Relaxed structures from a DFT study of these cases:
- a Si dangling bond (backed by two O and one Si) with added Cl near the interface of SiO2 on Si0.75Ge0.25(110) strained to Si
- a Si dangling bond (backed by two O and one Si) near the interface of SiO2 on Si0.75Ge0.25(110) strained to Si

They can include metastable forms and reference structures, such as a clean host or a free molecule. Learned potentials proposed many of the starting structures, and made any amorphous part.

A periodic cell (ClGe24H5O73Si128), relaxed in r2SCAN:
231
Lattice="10.8886 0 0 0 11.5491 0 -0.1192 0.8476 31.2664" pbc="T T T"
Si 1.488 0.31 0.616
Si 7.928 2.146 0.639
Si 1.491 4.082 0.551
Si 7.957 6.068 0.64
Si 1.452 7.887 0.636
Si 2.846 6.018 0.689
Si 2.72 9.868 0.694
Si 2.889 2.194 0.774
Si 6.68 4.121 0.841
Si 6.699 8.027 0.828
Si 8.065 9.929 0.808
Si 6.621 0.206 0.859
Si 0.002 0.293 2.503
Si 9.493 2.191 2.456
Si 0.01 4.112 2.459
Si 9.492 6.02 2.466
Ge 0.017 7.944 2.565
Si 9.536 9.915 2.619
Si 4.021 6.044 2.716
Si 3.983 9.898 2.685
Si 5.34 0.242 2.786
Si 4.04 2.176 2.787
Ge 5.396 4.117 2.809
Ge 5.392 7.99 2.786
Si 1.241 0.266 4.537
Si 8.16 2.19 4.463
Si 1.286 4.157 4.487
Si 8.201 6.042 4.493
Si 6.786 0.285 4.614
Ge 2.612 2.196 4.645
Si 2.668 6.044 4.607
Si 1.301 7.941 4.605
Ge 2.647 9.898 4.631
Ge 8.186 9.9 4.599
Si 6.857 4.127 4.653
Si 6.824 7.944 4.663
Si 10.857 0.246 6.504
Ge 9.473 2.171 6.473
Ge -0.016 4.152 6.49
Si 4.088 6.043 6.503
Si 9.502 6.089 6.461
Si -0.02 7.981 6.545
Si 5.464 0.259 6.558
Ge 4.083 2.209 6.585
Si 5.477 4.145 6.552
Si 5.44 7.973 6.565
Si 4.088 9.9 6.556
Si 9.519 9.891 6.572
Ge 8.136 6.068 8.421
Ge 1.356 0.273 8.463
Si 6.803 0.271 8.484
Si 2.713 2.227 8.525
Si 8.139 2.195 8.463
Si 1.345 4.113 8.471
Si 6.789 4.107 8.486
Ge 2.729 6.055 8.471
Si 1.35 8.001 8.469
Si 6.762 8.011 8.517
Si 2.749 9.88 8.496
Si 8.158 9.903 8.488
Si 9.506 2.197 10.387
Si 0.005 4.097 10.402
Si 4.099 6.095 10.422
Ge 9.56 6.073 10.395
Si 0.036 8.029 10.425
Si 9.531 9.909 10.398
Si -0.016 11.829 10.433
Ge 5.424 11.826 10.44
Si 4.03 2.213 10.455
Ge 5.437 4.134 10.452
Si 5.448 7.997 10.472
Si 4.055 9.874 10.462
Si 8.155 2.207 12.318
Si 1.349 4.12 12.335
Ge 2.709 6.078 12.347
Si 2.705 2.202 12.386
Si 6.804 4.11 12.407
Ge 8.155 6.07 12.383
Si 1.341 8.033 12.394
Si 6.763 8.007 12.431
Si 2.738 9.915 12.416
Ge 8.181 9.913 12.365
Si 1.372 11.819 12.35
Si 6.796 11.85 12.396
Ge 9.565 2.242 14.235
Si 4.086 2.19 14.294
Si 5.456 4.092 14.33
Si 0.04 4.18 14.275
Ge 4.123 6.084 14.336
Si 9.557 6.087 14.303
Si 0.007 7.998 14.336
Si 9.521 9.879 14.335
Ge 0.046 11.797 14.338
Si 5.453 11.847 14.328
Si 5.453 8.049 14.399
Si 4.062 9.939 14.393
Si 1.475 4.124 16.136
Si 2.794 2.194 16.241
Ge 8.122 6.08 16.208
Si 8.123 9.918 16.211
Si 6.846 11.867 16.229
Ge 8.273 2.227 16.262
Si 6.79 4.112 16.257
Si 2.746 6.06 16.27
Si 1.378 11.867 16.333
Ge 1.324 8.002 16.358
Si 6.722 8.039 16.396
Si 2.742 9.947 16.384
Si 0.219 4.194 18.06
Si 9.551 5.946 18.079
Si 9.407 10.003 18.14
Si 4.146 2.219 18.171
Si 9.707 2.328 18.201
Si 5.481 4.139 18.213
Si 4.068 6.017 18.201
Si 10.67 8.002 18.244
Si 5.54 11.882 18.162
Si 4.116 10.07 18.336
Si 0.007 11.802 18.272
Si 5.314 7.98 18.387
H 3.25 2.179 19.365
O 8.665 2.761 19.407
O 8.632 5.509 19.38
O 8.391 10.194 19.418
O 1.104 4.306 19.463
O 6.412 4.114 19.582
O 3.157 5.966 19.576
O 0.904 11.486 19.62
O 6.38 11.845 19.584
O 3.391 10.633 19.727
O 6.088 7.671 19.831
Si 7.984 4.134 19.952
Si 1.953 5.305 20.415
Si 0.579 7.984 20.422
Si 7.379 10.908 20.444
Si 1.983 10.689 20.53
O 1.679 9.112 20.745
O 1.03 6.524 20.959
O 6.632 9.741 21.285
Si 6.088 8.218 21.352
O 8.252 4.139 21.519
Cl 9.867 8.609 21.522
O 8.095 11.877 21.522
O 2.501 4.487 21.678
O 4.601 8.266 22.013
O 1.964 11.415 21.965
O 6.934 7.244 22.355
O 3.09 2.07 22.594
O 4.944 3.959 22.586
Si 3.351 3.659 22.747
Si 7.692 0.813 23.013
O 6.594 1.99 22.992
Si 8.705 4.584 22.985
O 9.128 6.146 23.093
Si 2.076 0.948 23.167
O 9.96 3.701 23.466
O 0.694 1.661 23.624
Si 6.07 3.378 23.612
Si 8.036 7.259 23.561
Si 4.383 8.35 23.617
O 9.017 1.26 23.794
O 8.327 8.846 23.819
O 6.992 11.161 23.801
O 7.355 4.327 23.862
O 3.1 9.243 23.983
Si 10.205 2.269 24.186
O 4.089 6.862 24.213
O 2.917 4.03 24.272
O 5.716 8.976 24.305
Si 7.138 9.731 24.493
O 2.66 11.752 24.487
H 0.289 9.236 24.81
O 0.722 10.089 24.881
O 5.317 3.228 25.049
Si 2.327 10.245 24.995
O 7.739 6.789 25.106
Si 3.879 3.78 25.563
Si 3.588 6.686 25.75
O 10.133 2.509 25.795
O 1.983 6.939 25.858
O 10.256 7.123 26.098
O 7.482 9.976 26.05
O 9.06 4.848 26.349
O 3.994 5.22 26.304
Si 8.781 6.439 26.3
O 3.242 2.673 26.532
O 2.826 9.991 26.522
H 6.513 0.742 26.574
O 4.347 7.832 26.59
Si 0.766 7.016 26.919
Si 9.458 3.405 26.963
Si 6.667 10.931 27.087
Si 4.014 9.238 27.323
O 5.235 10.264 27.329
O 8.119 2.766 27.628
O 8.15 7.021 27.664
O 1.364 1.297 27.794
O 0.84 5.744 27.89
O 0.946 8.295 27.877
Si 2.635 2.274 27.959
O 10.464 3.557 28.228
O 7.437 10.944 28.509
O 9.85 12.04 28.551
O 2.161 3.625 28.726
O 9.635 9.441 28.721
Si 0.773 4.45 28.831
O 3.723 1.478 28.86
O 7.376 4.93 28.928
O 3.775 8.799 28.87
Si 7.447 3.331 28.992
Si 7.418 6.529 29.008
Si 0.524 12.118 28.962
O 5.921 2.823 29.076
O 5.909 7.122 29.085
Si 0.312 9.176 29.055
O 1.083 10.603 29.122
Si 8.909 10.838 29.111
Si 4.79 2.058 29.926
Si 4.744 7.947 29.859
O 8.3 2.889 30.311
O 8.31 6.962 30.303
O 0.656 1.325 30.391
O 0.532 4.858 30.379
O 0.451 8.504 30.518
O 3.796 6.924 30.686
O 8.876 10.926 30.721
O 5.502 0.9 30.799
H 3.547 10.737 30.822
O 3.992 3.056 30.919
O 5.493 8.983 30.851
H 5.593 5.013 30.986

A periodic cell (ClGe24H5O73Si128), relaxed in HSE06:
231
Lattice="10.8886 0 0 0 11.5491 0 -0.1192 0.8476 31.2664" pbc="T T T"
Si 1.489 0.311 0.639
Si 1.49 4.084 0.557
Si 7.951 6.074 0.648
Si 7.925 2.156 0.658
Si 2.843 6.024 0.692
Si 1.452 7.893 0.65
Si 2.719 9.871 0.719
Si 2.888 2.198 0.789
Si 6.692 8.029 0.84
Si 8.051 9.935 0.815
Si 6.615 0.218 0.872
Si 6.677 4.128 0.856
Si -0.005 0.299 2.514
Si 9.491 2.198 2.469
Si 0.006 4.119 2.462
Si 9.486 6.023 2.471
Ge 0.009 7.949 2.573
Si 9.531 9.922 2.619
Si 4.016 6.048 2.721
Si 3.981 9.904 2.703
Si 5.336 0.247 2.799
Si 4.041 2.181 2.797
Ge 5.393 4.125 2.825
Ge 5.385 7.994 2.798
Si 1.233 0.271 4.543
Si 8.156 2.195 4.468
Si 1.281 4.165 4.487
Si 8.2 6.047 4.496
Si 6.783 0.292 4.621
Ge 2.605 2.202 4.649
Si 2.664 6.05 4.609
Si 1.297 7.945 4.611
Ge 2.641 9.904 4.644
Ge 8.183 9.906 4.601
Si 6.858 4.133 4.663
Si 6.824 7.946 4.671
Si 10.853 0.249 6.507
Ge 9.47 2.175 6.475
Ge -0.019 4.158 6.49
Si 4.087 6.049 6.5
Si 9.5 6.097 6.46
Si -0.024 7.987 6.547
Si 5.462 0.264 6.56
Ge 4.081 2.215 6.585
Si 5.475 4.152 6.555
Si 5.437 7.978 6.568
Si 4.089 9.905 6.561
Si 9.516 9.895 6.573
Ge 8.132 6.074 8.417
Ge 1.356 0.278 8.462
Si 6.803 0.276 8.482
Si 2.71 2.233 8.524
Si 8.135 2.2 8.462
Si 1.344 4.118 8.47
Si 6.786 4.111 8.484
Ge 2.726 6.062 8.467
Si 1.348 8.008 8.466
Si 6.758 8.019 8.516
Si 2.749 9.884 8.496
Si 8.155 9.909 8.485
Si -0.02 0.285 10.427
Si 9.504 2.202 10.381
Si 0.003 4.099 10.396
Ge 5.432 4.139 10.447
Si 4.097 6.103 10.415
Ge 9.561 6.079 10.388
Si 0.036 8.038 10.419
Si 9.53 9.915 10.392
Ge 5.42 11.831 10.435
Si 4.026 2.218 10.45
Si 5.446 8.003 10.47
Si 4.053 9.876 10.458
Si 8.153 2.212 12.307
Si 1.347 4.124 12.326
Ge 2.704 6.086 12.338
Si 1.371 11.822 12.339
Si 2.7 2.206 12.376
Si 6.803 4.114 12.397
Ge 8.154 6.075 12.374
Si 1.338 8.042 12.385
Si 6.76 8.012 12.425
Si 2.736 9.921 12.407
Ge 8.179 9.918 12.359
Si 6.795 11.856 12.388
Ge 9.567 2.247 14.22
Si 4.084 2.194 14.278
Si 5.452 4.095 14.313
Si 0.041 4.187 14.264
Ge 4.123 6.091 14.324
Si 9.56 6.093 14.29
Si 0.006 8.004 14.325
Si 9.518 9.881 14.33
Ge 0.046 11.8 14.325
Si 5.451 11.851 14.315
Si 5.452 8.057 14.39
Si 4.061 9.945 14.379
Si 1.481 4.127 16.119
Si 2.798 2.198 16.223
Ge 8.27 2.231 16.244
Si 6.791 4.116 16.231
Ge 8.117 6.088 16.188
Si 8.118 9.923 16.204
Si 6.843 11.87 16.211
Si 2.746 6.064 16.257
Ge 1.322 8.006 16.345
Si 1.384 11.873 16.313
Si 6.717 8.047 16.387
Si 2.741 9.952 16.365
Si 0.222 4.202 18.041
Si 4.154 2.221 18.146
Si 9.551 5.948 18.056
Si 9.41 10.014 18.128
Si 5.538 11.879 18.143
Si 9.712 2.336 18.176
Si 5.489 4.138 18.183
Si 4.073 6.012 18.183
Si 10.661 8.007 18.225
Si 0.01 11.814 18.245
Si 4.106 10.074 18.317
Si 5.304 7.983 18.376
H 3.259 2.191 19.338
O 8.682 2.764 19.389
O 1.1 4.315 19.444
O 8.638 5.505 19.355
O 8.419 10.216 19.42
O 6.424 4.107 19.544
O 3.172 5.939 19.558
O 0.9 11.511 19.596
O 6.383 11.831 19.556
O 3.374 10.641 19.699
O 6.07 7.68 19.821
Si 7.991 4.132 19.925
Si 1.956 5.304 20.396
Si 0.575 7.99 20.399
Si 7.383 10.913 20.43
Si 1.97 10.705 20.505
O 1.659 9.131 20.709
O 1.049 6.537 20.925
Si 6.091 8.222 21.341
O 6.64 9.739 21.26
O 8.246 4.14 21.492
Cl 9.875 8.586 21.519
O 8.073 11.89 21.514
O 2.485 4.494 21.67
O 1.94 11.42 21.944
O 4.612 8.273 22.015
O 6.94 7.251 22.341
O 3.042 2.075 22.573
O 4.918 3.936 22.572
Si 3.325 3.656 22.736
Si 7.672 0.805 23.01
O 6.574 1.979 23.001
Si 8.682 4.576 22.964
O 9.116 6.133 23.08
Si 2.042 0.947 23.151
O 9.923 3.683 23.455
O 0.659 1.647 23.618
Si 6.046 3.372 23.6
Si 8.037 7.254 23.552
Si 4.392 8.353 23.617
O 8.991 1.245 23.802
O 7.324 4.331 23.826
O 8.334 8.838 23.807
O 6.976 11.141 23.779
O 3.126 9.265 23.977
Si 10.175 2.258 24.184
O 4.068 6.873 24.209
O 2.903 4.024 24.262
O 5.733 8.952 24.307
Si 7.146 9.721 24.481
O 2.642 11.76 24.466
H 0.325 9.213 24.779
O 0.74 10.069 24.88
O 5.301 3.234 25.039
Si 2.339 10.254 24.987
O 7.751 6.788 25.098
Si 3.864 3.783 25.552
Si 3.572 6.691 25.745
O 10.106 2.511 25.791
O 1.97 6.941 25.865
O 7.502 9.985 26.029
O 10.252 7.114 26.122
O 3.98 5.223 26.286
Si 8.774 6.438 26.305
O 9.043 4.847 26.354
O 3.231 2.682 26.528
O 2.849 10.008 26.51
H 6.524 0.743 26.561
O 4.333 7.83 26.588
Si 0.764 7.022 26.935
Si 9.453 3.411 26.967
Si 6.685 10.93 27.068
Si 4.028 9.244 27.312
O 5.258 10.255 27.304
O 8.126 2.776 27.655
O 8.132 7.017 27.664
O 1.375 1.3 27.82
O 0.851 5.763 27.915
O 0.945 8.305 27.884
Si 2.64 2.284 27.962
O 10.476 3.573 28.212
O 7.456 10.942 28.486
O 9.863 12.039 28.575
O 2.164 3.635 28.721
O 9.646 9.446 28.741
Si 0.779 4.458 28.834
O 3.741 1.503 28.855
O 7.377 4.938 28.949
O 3.797 8.816 28.862
Si 7.454 3.342 29.016
Si 7.412 6.534 29.017
Si 0.536 12.117 28.983
O 5.932 2.836 29.106
O 5.904 7.122 29.097
Si 0.32 9.182 29.068
O 1.093 10.604 29.137
Si 8.914 10.84 29.117
Si 4.791 2.074 29.938
Si 4.743 7.955 29.862
O 8.305 2.909 30.336
O 8.299 6.97 30.312
O 0.665 1.315 30.414
O 0.541 4.848 30.385
O 0.463 8.513 30.529
O 3.782 6.945 30.685
O 8.844 10.927 30.722
O 5.495 0.917 30.816
O 3.98 3.06 30.928
O 5.493 8.98 30.861
H 3.549 10.743 30.851
H 5.585 5.016 31.005
